Relaxed structures from a DFT study of the asymmetric 21.8° grain boundary (1 -5 3)/(1 -17 5) (Σ21) in L12 Al3Sc

They can include metastable forms and reference structures, such as a clean host or a free molecule. Learned potentials proposed many of the starting structures, and made any amorphous part.

A form of the boundary (408 Al and 136 Sc atoms), relaxed in r2SCAN:
544
Lattice="15.2907 0 0.003 7.6453 19.3845 0.0082 3.5971 -8.942 32.0091" pbc="T T T"
Al 0 0 0
Sc 7.645 0 0
Al 11.465 3.224 0.024
Al 7.644 6.462 0.007
Sc 15.283 6.461 0.047
Al 3.818 3.227 0.055
Sc 21.852 16.798 0.65
Al 2.734 0.645 0.717
Al 10.382 0.639 0.69
Sc 6.549 3.865 0.72
Al 14.193 3.881 0.742
Al 10.382 7.101 0.704
Al 18.015 7.099 0.733
Al 6.552 10.338 0.663
Sc 14.194 10.344 0.687
Al 10.38 13.572 0.66
Al 18.022 13.579 0.657
Al 14.203 16.808 0.678
Al 20.76 14.218 1.323
Al 5.459 1.294 1.42
Sc 13.11 1.295 1.407
Al 9.287 4.505 1.413
Al 16.932 4.522 1.442
Sc 5.458 7.741 1.382
Al 13.102 7.756 1.417
Al 9.291 10.988 1.356
Al 16.921 10.994 1.381
Sc 13.115 14.221 1.356
Al 9.299 17.441 1.356
Al 16.935 17.447 1.365
Sc 19.656 11.647 2.036
Al 8.208 14.852 2.028
Al 19.668 18.089 2.034
Al 8.193 1.933 2.109
Al 15.848 1.933 2.103
Al 4.371 5.155 2.146
Sc 12.014 5.169 2.124
Al 8.188 8.397 2.055
Al 15.817 8.405 2.102
Al 12.01 11.628 2.057
Al 15.848 14.87 2.061
Sc 12.025 18.101 2.097
Al 14.755 -0.662 2.749
Al 18.545 9.052 2.749
Al 7.107 12.276 2.694
Al 10.934 15.499 2.744
Sc 18.584 15.502 2.714
Al 7.117 -0.637 2.763
Al 10.938 2.586 2.819
Al 7.08 5.781 2.778
Al 14.733 5.818 2.821
Sc 10.909 9.034 2.773
Al 14.748 12.287 2.759
Sc 3.274 2.583 2.853
Al 5.984 9.69 3.416
Sc 9.826 12.916 3.449
Al 17.461 12.934 3.445
Al 13.679 16.148 3.437
Al 21.324 16.148 3.397
Al 2.202 -0.014 3.478
Sc 9.856 -0.005 3.47
Al 5.992 3.206 3.54
Al 13.638 3.236 3.518
Al 9.846 6.444 3.498
Sc 17.455 6.452 3.523
Al 13.637 9.705 3.468
Al 8.717 10.347 4.104
Al 12.563 13.574 4.112
Al 20.211 13.578 4.089
Sc 8.76 16.766 4.107
Al 12.573 0.668 4.171
Sc 8.75 3.866 4.184
Al 16.378 3.871 4.215
Al 4.891 7.118 4.154
Al 12.555 7.123 4.223
Sc 16.364 10.368 4.161
Al 16.427 16.787 4.164
Al 4.91 0.673 4.25
Sc 7.637 7.727 4.746
Sc 15.285 1.265 4.815
Al 11.425 10.956 4.809
Al 19.096 11.015 4.786
Al 7.684 14.214 4.818
Al 11.482 17.424 4.843
Al 19.172 17.432 4.76
Al 7.642 1.3 4.874
Al 15.241 7.78 4.86
Sc 15.283 14.24 4.862
Al 3.809 4.526 5.003
Al 11.482 4.536 4.959
Sc 6.531 11.674 5.397
Sc 6.565 -1.302 5.459
Al 14.243 -1.334 5.529
Al 6.472 5.115 5.494
Al 17.967 8.449 5.481
Al 14.219 11.668 5.541
Al 10.366 14.842 5.525
Al 18.033 14.762 5.54
Al 10.444 1.973 5.632
Sc 14.172 5.138 5.618
Al 10.337 8.411 5.579
Al 2.718 1.922 5.682
Sc 20.829 15.484 6.111
Al 1.709 -0.691 6.192
Al 9.367 -0.681 6.218
Al 9.301 5.823 6.238
Al 5.513 9.151 6.211
Al 16.912 5.818 6.306
Sc 13.075 9.154 6.266
Al 13.139 15.461 6.252
Al 13.139 2.582 6.405
Al 9.102 12.327 6.391
Al 16.844 12.388 6.445
Sc 5.446 2.612 6.566
Al 8.089 9.724 6.734
Sc 11.965 12.844 6.753
Al 19.643 12.849 6.83
Sc 12.064 -0.018 6.894
Al 15.848 3.104 6.93
Al 8.277 3.207 6.924
Al 15.775 9.748 6.946
Sc 4.288 6.733 6.982
Al 8.286 16.165 6.951
Al 4.313 -0.027 7.058
Al 11.946 6.655 7.113
Al 15.843 16.196 7.076
Al 7.02 6.848 7.306
Al 18.563 16.625 7.294
Sc 18.52 10.323 7.447
Al 7.286 0.497 7.533
Al 14.94 0.507 7.496
Al 14.746 7.07 7.53
Al 10.572 10.419 7.553
Sc 11.041 16.709 7.619
Sc 11.002 4.1 7.87
Al 14.814 13.795 7.851
Al 18.61 4.322 8.046
Al 22.519 13.919 7.974
Al 6.021 -1.834 8.167
Sc 9.34 7.829 8.348
Al 17.132 7.832 8.27
Al 13.232 -2.057 8.366
Al 10.221 1.458 8.489
Al 2.78 1.737 8.505
Al 14.068 11.274 8.457
Sc 6.54 11.237 8.573
Al 15.991 4.972 8.798
Al 1.811 -0.843 8.885
Al 8.492 5.063 8.924
Al 12.393 14.576 8.885
Sc 19.823 14.671 8.996
Sc 9.622 -1.22 9.086
Al 6.233 8.459 9.123
Al 13.745 8.65 9.17
Al 13.268 5.512 9.34
Al 15.404 2.219 9.439
Al 11.67 11.933 9.435
Al 9.318 15.248 9.398
Sc 7.732 2.32 9.514
Sc 5.723 5.563 9.515
Al 17.096 15.313 9.518
Al 19.34 11.914 9.606
Al 12.699 2.713 9.804
Al 8.919 12.574 9.839
Al 14.734 -0.508 9.929
Al 4.983 2.829 9.91
Al 11.222 9.196 9.853
Sc 16.571 12.495 9.877
Sc 18.886 9.079 10.001
Al 7.198 -0.488 10.113
Al 18.284 6.254 10.122
Al 10.687 6.245 10.189
Sc 4.412 0.004 10.254
Al 12.079 0.032 10.256
Al 16.086 9.712 10.308
Sc 14.425 15.97 10.294
Al 22.058 15.973 10.26
Al 8.439 9.802 10.372
Al 10.062 3.484 10.655
Al 13.88 13.17 10.701
Al 21.521 13.196 10.698
Al 3.98 -2.763 10.795
Sc 17.597 3.529 10.752
Sc 15.467 6.932 10.809
Al 11.601 -2.703 10.895
Al 7.902 6.975 10.903
Al 9.412 0.727 11.182
Al 17.026 0.743 11.178
Al 21.022 10.389 11.218
Sc 13.364 10.41 11.256
Al 7.286 4.209 11.438
Al 14.881 4.152 11.361
Al 18.697 13.839 11.425
Sc 11.093 13.87 11.391
Sc 16.556 -2.079 11.571
Al 20.456 7.537 11.635
Al 12.755 7.579 11.598
Al 8.877 -2.117 11.658
Al 6.598 1.384 11.898
Sc 14.286 1.385 11.915
Al 18.166 11.037 11.915
Al 10.581 11.064 11.852
Al 19.834 4.772 12.048
Sc 12.206 4.781 12.07
Al 16.01 14.45 12.08
Al 23.656 14.486 12.058
Al 6.078 -1.46 12.338
Al 13.784 -1.46 12.326
Al 17.643 8.217 12.329
Sc 10.035 8.259 12.303
Al 3.942 1.97 12.504
Al 11.594 2.001 12.494
Sc 7.854 11.693 12.537
Al 15.506 11.685 12.534
Al 9.483 5.447 12.749
Al 17.087 5.46 12.748
Al 13.272 15.13 12.78
Sc 20.9 15.134 12.783
Al 3.415 -0.798 12.942
Sc 11.053 -0.8 12.977
Al 7.315 8.885 12.998
Al 14.955 8.864 13
Sc 8.881 2.655 13.224
Al 20.388 12.329 13.242
Al 16.513 2.655 13.251
Al 12.745 12.352 13.253
Al 2.893 -3.593 13.433
Al 14.372 6.093 13.441
Al 10.527 -3.596 13.469
Sc 6.738 6.085 13.479
Al 8.309 -0.153 13.689
Al 15.969 -0.161 13.682
Al 12.204 9.526 13.715
Sc 19.856 9.513 13.698
Al 6.154 3.296 13.95
Al 13.792 3.305 13.93
Al 9.999 12.991 13.927
Sc 17.646 12.98 13.951
Al 15.444 -2.957 14.144
Sc 7.792 -2.963 14.169
Al 11.65 6.73 14.151
Al 19.292 6.725 14.166
Sc 5.58 0.495 14.409
Al 13.229 0.48 14.389
Al 9.474 10.183 14.401
Al 17.114 10.169 14.41
Al 11.076 3.939 14.616
Sc 18.716 3.935 14.602
Al 14.911 13.623 14.62
Al 22.568 13.628 14.617
Al 5.055 -2.31 14.845
Al 12.709 -2.311 14.849
Al 8.929 7.38 14.853
Sc 16.564 7.371 14.855
Al 10.513 1.141 15.073
Al 18.15 1.136 15.064
Sc 14.38 10.82 15.089
Al 22.039 10.828 15.085
Al 8.36 4.588 15.316
Al 15.991 4.583 15.311
Sc 12.172 14.281 15.311
Al 19.831 14.274 15.314
Al 9.977 -1.659 15.533
Sc 17.623 -1.67 15.519
Al 13.842 8.018 15.531
Al 21.492 8.021 15.546
Al 7.786 1.785 15.773
Sc 15.42 1.782 15.767
Al 11.651 11.479 15.786
Al 19.301 11.466 15.778
Al 1.802 -4.465 16.006
Al 9.447 -4.465 16.006
Al 5.624 5.227 16.006
Sc 13.27 5.227 16.006
Al 7.238 -1.013 16.234
Al 14.889 -1.026 16.225
Sc 11.12 8.671 16.244
Al 18.753 8.669 16.239
Al 5.047 2.433 16.465
Al 12.698 2.435 16.48
Sc 8.917 12.123 16.492
Al 16.563 12.113 16.479
Al 6.709 -3.821 16.697
Sc 14.367 -3.828 16.7
Al 10.548 5.871 16.7
Al 18.179 5.865 16.696
Al 4.5 -0.374 16.926
Sc 12.159 -0.366 16.923
Al 8.389 9.317 16.948
Al 16.026 9.312 16.939
Sc 9.976 3.083 17.156
Al 17.61 3.073 17.159
Al 13.831 12.765 17.163
Al 21.485 12.763 17.166
Al 3.971 -3.175 17.394
Al 11.628 -3.17 17.391
Sc 7.823 6.519 17.409
Al 15.463 6.515 17.395
Al 9.425 0.284 17.601
Al 17.066 0.27 17.61
Al 13.31 9.973 17.623
Sc 20.959 9.959 17.603
Al 7.247 3.728 17.845
Sc 18.747 13.416 17.843
Al 14.89 3.724 17.861
Al 11.095 13.411 17.868
Sc 8.893 -2.527 18.06
Al 16.54 -2.537 18.085
Al 12.747 7.149 18.081
Al 20.385 7.157 18.062
Sc 6.683 0.941 18.314
Al 14.335 0.927 18.297
Al 10.57 10.614 18.33
Al 18.231 10.607 18.323
Sc 19.801 4.369 18.533
Al 16.012 14.05 18.542
Al 12.167 4.361 18.571
Al 23.646 14.047 18.578
Al 6.152 -1.875 18.77
Al 13.794 -1.899 18.758
Al 10.027 7.798 18.761
Sc 17.658 7.799 18.788
Al 11.584 1.589 19.012
Al 19.224 1.568 19.013
Sc 15.486 11.254 19.034
Al 23.124 11.252 19.07
Sc 5.639 -4.681 19.228
Al 13.267 -4.677 19.231
Al 9.452 4.994 19.263
Al 17.057 5.006 19.263
Al 11.033 -1.231 19.477
Sc 18.685 -1.24 19.474
Al 14.946 8.453 19.518
Al 22.598 8.483 19.507
Al 8.896 2.237 19.683
Sc 16.505 2.195 19.708
Al 12.755 11.914 19.685
Al 20.461 11.913 19.673
Al 10.529 -3.997 19.931
Sc 14.333 5.673 19.941
Al 2.883 -4.033 19.953
Al 6.706 5.681 19.963
Al 8.373 -0.583 20.096
Sc 12.253 9.069 20.097
Al 19.942 9.07 20.113
Al 15.958 -0.61 20.16
Al 6.083 2.916 20.377
Al 13.784 2.874 20.413
Sc 9.983 12.533 20.441
Al 17.662 12.571 20.353
Al 7.842 -3.385 20.586
Sc 15.446 -3.416 20.62
Al 19.253 6.244 20.573
Al 11.659 6.302 20.651
Sc 13.175 0.043 20.756
Al 5.517 0.065 20.794
Al 9.513 9.711 20.834
Al 17.128 9.727 20.83
Al 18.637 3.479 21.109
Al 14.939 13.157 21.117
Sc 11.072 3.522 21.203
Al 22.559 13.217 21.216
Al 5.018 -2.742 21.313
Al 12.659 -2.716 21.31
Sc 8.942 6.924 21.26
Al 16.477 6.97 21.356
Al 18.1 0.651 21.64
Sc 12.114 -5.516 21.718
Al 10.454 0.741 21.703
Al 4.481 -5.52 21.752
Al 15.852 4.209 21.822
Al 14.461 10.422 21.756
Sc 22.127 10.45 21.758
Al 8.255 4.2 21.89
Al 19.342 10.941 21.899
Sc 7.653 1.374 22.01
Sc 9.968 -2.041 22.135
Al 21.557 7.624 22.102
Al 11.805 10.962 22.083
Al 17.62 -2.12 22.172
Al 15.317 1.258 22.158
Al 13.84 7.74 22.208
Al 7.199 -1.46 22.405
Al 9.444 -4.859 22.493
Sc 20.816 4.891 22.497
Sc 18.808 8.134 22.498
Al 17.221 -4.795 22.614
Al 14.869 -1.479 22.576
Al 11.135 8.234 22.572
Al 13.271 4.941 22.672
Al 12.794 1.803 22.841
Al 20.306 1.995 22.888
Sc 16.917 11.674 22.926
Sc 6.716 -4.217 23.016
Al 14.146 -4.123 23.127
Al 18.047 5.391 23.087
Al 24.729 11.296 23.127
Al 10.549 5.481 23.214
Sc 19.999 -0.784 23.439
Al 23.76 8.717 23.507
Al 16.318 8.996 23.522
Al 12.471 -0.821 23.554
Al 13.308 12.511 23.646
Al 9.407 2.622 23.741
Sc 17.199 2.625 23.663
Al 20.518 12.288 23.845
Al 4.02 -3.465 24.038
Al 7.93 6.131 23.966
Sc 15.538 6.354 24.142
Al 11.725 -3.341 24.161
Sc 15.498 -6.255 24.393
Al 15.967 0.034 24.459
Al 11.794 3.384 24.481
Al 11.599 9.947 24.515
Al 19.253 9.957 24.479
Sc 8.019 0.131 24.565
Al 7.976 -6.171 24.718
Al 19.519 3.606 24.705
Al 10.696 -5.743 24.935
Al 14.593 3.798 24.899
Sc 22.251 3.721 25.029
Al 22.226 10.48 24.954
Al 18.253 -5.711 25.06
Al 10.764 0.705 25.065
Al 18.262 7.247 25.087
Al 10.691 7.349 25.081
Sc 14.475 10.471 25.117
Al 6.897 -2.396 25.181
Sc 14.574 -2.39 25.258
Al 18.451 0.73 25.278
Sc 21.093 7.842 25.446
Al 9.695 -1.934 25.566
Al 17.437 -1.873 25.62
Al 13.4 7.872 25.606
Sc 13.464 1.3 25.745
Al 9.627 4.636 25.705
Al 13.401 -5.007 25.759
Al 21.027 1.302 25.801
Al 17.238 4.631 25.773
Al 17.172 11.135 25.793
Al 24.83 11.144 25.82
Sc 5.71 -5.03 25.9
Al 23.821 8.532 26.33
Al 16.203 2.043 26.433
Sc 12.368 5.316 26.394
Al 16.096 8.481 26.379
Al 16.174 -4.388 26.486
Al 8.507 -4.308 26.472
Al 12.32 -1.214 26.471
Al 8.573 2.004 26.53
Al 20.068 5.338 26.518
Al 12.296 11.788 26.482
Sc 20.008 -1.22 26.614
Sc 19.974 11.755 26.552
Al 22.73 5.928 27.008
Sc 11.256 -3.786 27.15
Al 15.057 5.917 27.052
Al 18.897 9.154 27.138
Al 15.057 -6.97 27.168
Al 18.856 -3.761 27.193
Al 7.443 -0.561 27.225
Al 15.115 -0.503 27.202
Al 11.299 2.674 27.152
Sc 11.255 9.189 27.197
Al 7.367 -6.979 27.252
Sc 18.903 2.726 27.265
Al 10.112 -6.334 27.848
Al 13.984 3.33 27.788
Al 10.161 6.583 27.796
Sc 17.789 6.588 27.827
Al 13.966 9.786 27.841
Al 21.629 9.781 27.761
Sc 17.779 -6.313 27.905
Al 6.328 -3.124 27.923
Al 13.976 -3.12 27.9
Sc 10.176 0.085 27.851
Al 17.822 0.107 27.907
Al 21.648 3.336 27.857
Al 12.902 0.749 28.543
Sc 9.085 4.002 28.489
Al 16.694 4.009 28.514
Al 12.901 7.218 28.493
Al 20.547 7.247 28.471
Sc 16.683 10.458 28.541
Al 24.337 10.468 28.533
Al 5.215 -5.694 28.614
Al 12.861 -5.695 28.574
Al 9.078 -2.48 28.567
Sc 16.713 -2.463 28.563
Al 20.555 0.764 28.595
Sc 15.63 1.42 29.238
Al 11.806 4.636 29.19
Al 19.459 4.673 29.234
Al 15.601 7.868 29.193
Sc 23.265 7.871 29.159
Al 19.422 11.091 29.248
Sc 7.956 -5.049 29.297
Al 15.605 -5.046 29.267
Al 11.791 -1.833 29.252
Al 19.432 -1.823 29.317
Al 7.994 1.401 29.263
Al 11.784 11.116 29.262
Sc 14.514 -7.647 29.915
Al 10.723 2.048 29.909
Sc 14.526 5.285 29.888
Al 22.169 5.299 29.866
Al 10.692 8.52 29.908
Al 18.346 8.521 29.903
Al 6.871 -7.636 29.977
Al 10.692 -4.416 29.95
Al 18.331 -4.398 29.984
Sc 6.883 -1.193 29.975
Al 14.529 -1.174 29.954
Al 18.352 2.056 29.956
Al 9.604 -6.993 30.646
Al 9.618 -0.541 30.631
Al 13.437 2.698 30.595
Sc 21.081 2.712 30.63
Al 9.607 5.931 30.57
Al 17.252 5.949 30.598
Sc 13.43 9.158 30.604
Al 21.08 9.16 30.591
Al 17.241 -6.988 30.655
Al 5.78 -3.764 30.689
Sc 13.424 -3.767 30.655
Al 17.249 -0.534 30.655
Al 12.336 -6.354 31.334
Sc 12.345 0.11 31.324
Al 19.988 0.115 31.348
Al 8.524 3.354 31.279
Al 16.157 3.353 31.308
Al 12.347 6.572 31.269
Sc 19.99 6.588 31.291
Al 16.157 9.814 31.322
Al 23.805 9.808 31.295
Sc 4.687 -6.344 31.362
Al 8.517 -3.126 31.354
Al 16.16 -3.118 31.352
Al 7.42 0.75 32.009
Al 15.065 0.75 32.009
Sc 11.257 3.992 31.965
Al 18.896 3.992 32.004
Al 15.075 7.23 31.988
Al 22.722 7.227 31.957
